Relaxed structures from a DFT study of an O vacancy holding one H in amorphous In-Zn oxide (In:Zn = 1:1)

They can include metastable forms and reference structures, such as a clean host or a free molecule. Learned potentials proposed many of the starting structures, and made any amorphous part.

A periodic cell (HIn36O89Zn36, charge +1), relaxed in HSE06:
162
Lattice="12.8149 0 0 0 12.8149 0 0 0 12.8149" pbc="T T T"
O 1.892 2.159 0.011
O 11.203 11.937 0.321
O 1.16 11.63 0.41
O 3.005 9.296 0.496
In 9.735 10.454 0.636
In 5.245 12.666 0.585
O 6.49 1.513 0.758
Zn 4.86 8.996 0.837
Zn 7.549 5.061 1.236
O 5.645 10.75 1.217
O 8.722 3.512 1.261
O 0.803 6.282 1.325
Zn 11.753 1.999 1.362
O 11.526 3.917 1.477
In 4.453 5.651 1.55
O 8.195 6.88 1.489
O 3.855 3.567 1.555
In 10.307 7.129 1.573
Zn 12.642 12.362 1.591
In 8.386 0.949 1.662
Zn 2.152 10.489 1.729
O 10.719 9.074 1.883
O 5.375 7.567 1.985
O 8.695 11.741 1.963
In 2.319 2.101 2.128
O 4.124 0.949 2.3
O 0.414 1.24 2.345
In 5.589 2.572 2.393
O 10.216 1.439 2.537
O 6.118 4.674 2.501
Zn 7.039 10.957 2.524
Zn 1.581 7.275 2.787
In 12.692 4.944 2.865
Zn 7.156 7.79 2.872
In 9.843 3.574 2.992
O 1.167 9.117 2.971
O 10.696 5.897 3.129
O 3.364 6.365 3.235
O 12.112 11.485 3.167
Zn 12.03 9.539 3.287
O 7.227 1.626 3.374
O 1.521 3.596 3.363
O 2.631 11.448 3.427
O 7.568 9.486 3.689
Zn 10.544 12.657 3.705
Zn 4.527 7.842 3.83
Zn 4.072 12.71 3.985
O 5.973 11.867 4.135
O 11.564 3.478 4.157
Zn 0.126 2.094 4.295
O 0.803 6.126 4.338
Zn 2.55 9.677 4.316
O 8.488 4.487 4.421
In 2.764 4.79 4.502
In 6.357 4.947 4.535
O 4.626 3.727 4.636
O 6.283 7.057 4.554
In 0.755 12.086 4.561
O 1.729 1.08 4.805
Zn 9.763 6.12 4.76
O 11.156 9.679 5.039
In 7.316 0.46 5.131
O 11.837 0.503 5.082
In 9.13 9.864 5.142
In 5.732 10.035 5.062
O 9.15 12.177 5.059
O 9.195 7.69 5.717
O 1.286 10.366 5.68
O 4.344 0.797 5.774
Zn 5.089 2.581 6.137
Zn 11.282 3.6 6.062
O 7.122 2.293 6.245
O 2.702 5.656 6.383
In 0.54 5.947 6.424
O 7.382 9.666 6.401
Zn 2.482 1.039 6.54
In 8.482 3.886 6.53
O 10.232 5.225 6.473
In 7.219 7.39 6.476
Zn 12.43 9.541 6.461
O 0.266 3.882 6.556
O 6.718 5.237 6.585
H 4.878 8.498 6.721
In 10.629 0.251 6.754
O 4.609 10.51 6.886
O 10.104 2.323 6.996
O 12.312 7.625 7.133
Zn 2.58 10.45 7.198
Zn 4.899 12.412 7.215
O 6.901 12.637 7.166
O 5.274 7.935 7.402
Zn 3.407 7.07 7.627
In 10.299 7.053 7.602
O 9.83 11.353 7.659
Zn 0.267 2.405 7.84
Zn 7.906 11.128 7.777
O 2.433 12.306 7.782
O 12.399 0.611 7.86
O 2.269 2.623 7.882
O 2.432 8.662 7.923
O 5.151 2.983 8.063
Zn 2.494 4.567 8.135
Zn 5.611 4.899 8.196
O 8.218 6.904 8.233
O 12.701 10.168 8.341
In 6.92 1.723 8.418
Zn 5.381 9.68 8.504
O 8.303 3.729 8.596
O 1.004 5.874 8.573
O 3.925 5.716 8.881
O 4.979 0.458 8.98
In 0.782 8.116 8.993
O 10.177 8.673 9.05
In 0.764 12.194 9.056
In 9.998 2.607 9.21
O 8.809 0.896 9.272
In 3.561 1.897 9.31
O 7.197 9.989 9.326
In 10.852 10.592 9.268
O 12.045 3.086 9.439
Zn 8.248 8.417 9.438
Zn 12.363 5.083 9.543
O 10.643 5.96 9.458
In 8.423 5.432 9.862
O 6.258 5.475 9.989
O 4.643 10.179 10.236
O 1.672 1.007 10.3
Zn 4.792 12.154 10.448
O 11.711 12.16 10.391
O 6.745 2.182 10.557
O 1.362 10.703 10.562
O 3.802 3.319 10.734
In 4.526 6.545 10.809
O 2.7 7.636 10.821
Zn 7.792 0.412 10.854
Zn 5.66 3.785 10.851
In 10.734 7.63 10.932
O 0.03 7.672 10.861
O 8.579 7.219 10.983
In 0.569 2.575 11.136
O 9.467 3.849 11.057
In 2.943 9.659 11.303
O 0.282 4.672 11.444
In 6.551 10.037 11.409
O 6.473 12.081 11.545
O 10.831 9.693 11.56
Zn 10.725 0.462 11.747
O 5.706 8.079 11.909
In 12.556 10.8 11.864
In 1.347 6.487 12.128
O 3.771 12.311 12.053
Zn 2.071 0.26 12.158
O 11.672 2.118 12.208
In 7.908 2.875 12.203
In 11.08 4.327 12.323
O 8.95 0.988 12.35
Zn 3.27 3.58 12.508
O 6.528 4.448 12.516
O 3.472 5.646 12.495
O 10.792 6.355 12.598
Zn 7.559 7.603 12.57
O 8.08 9.515 12.677
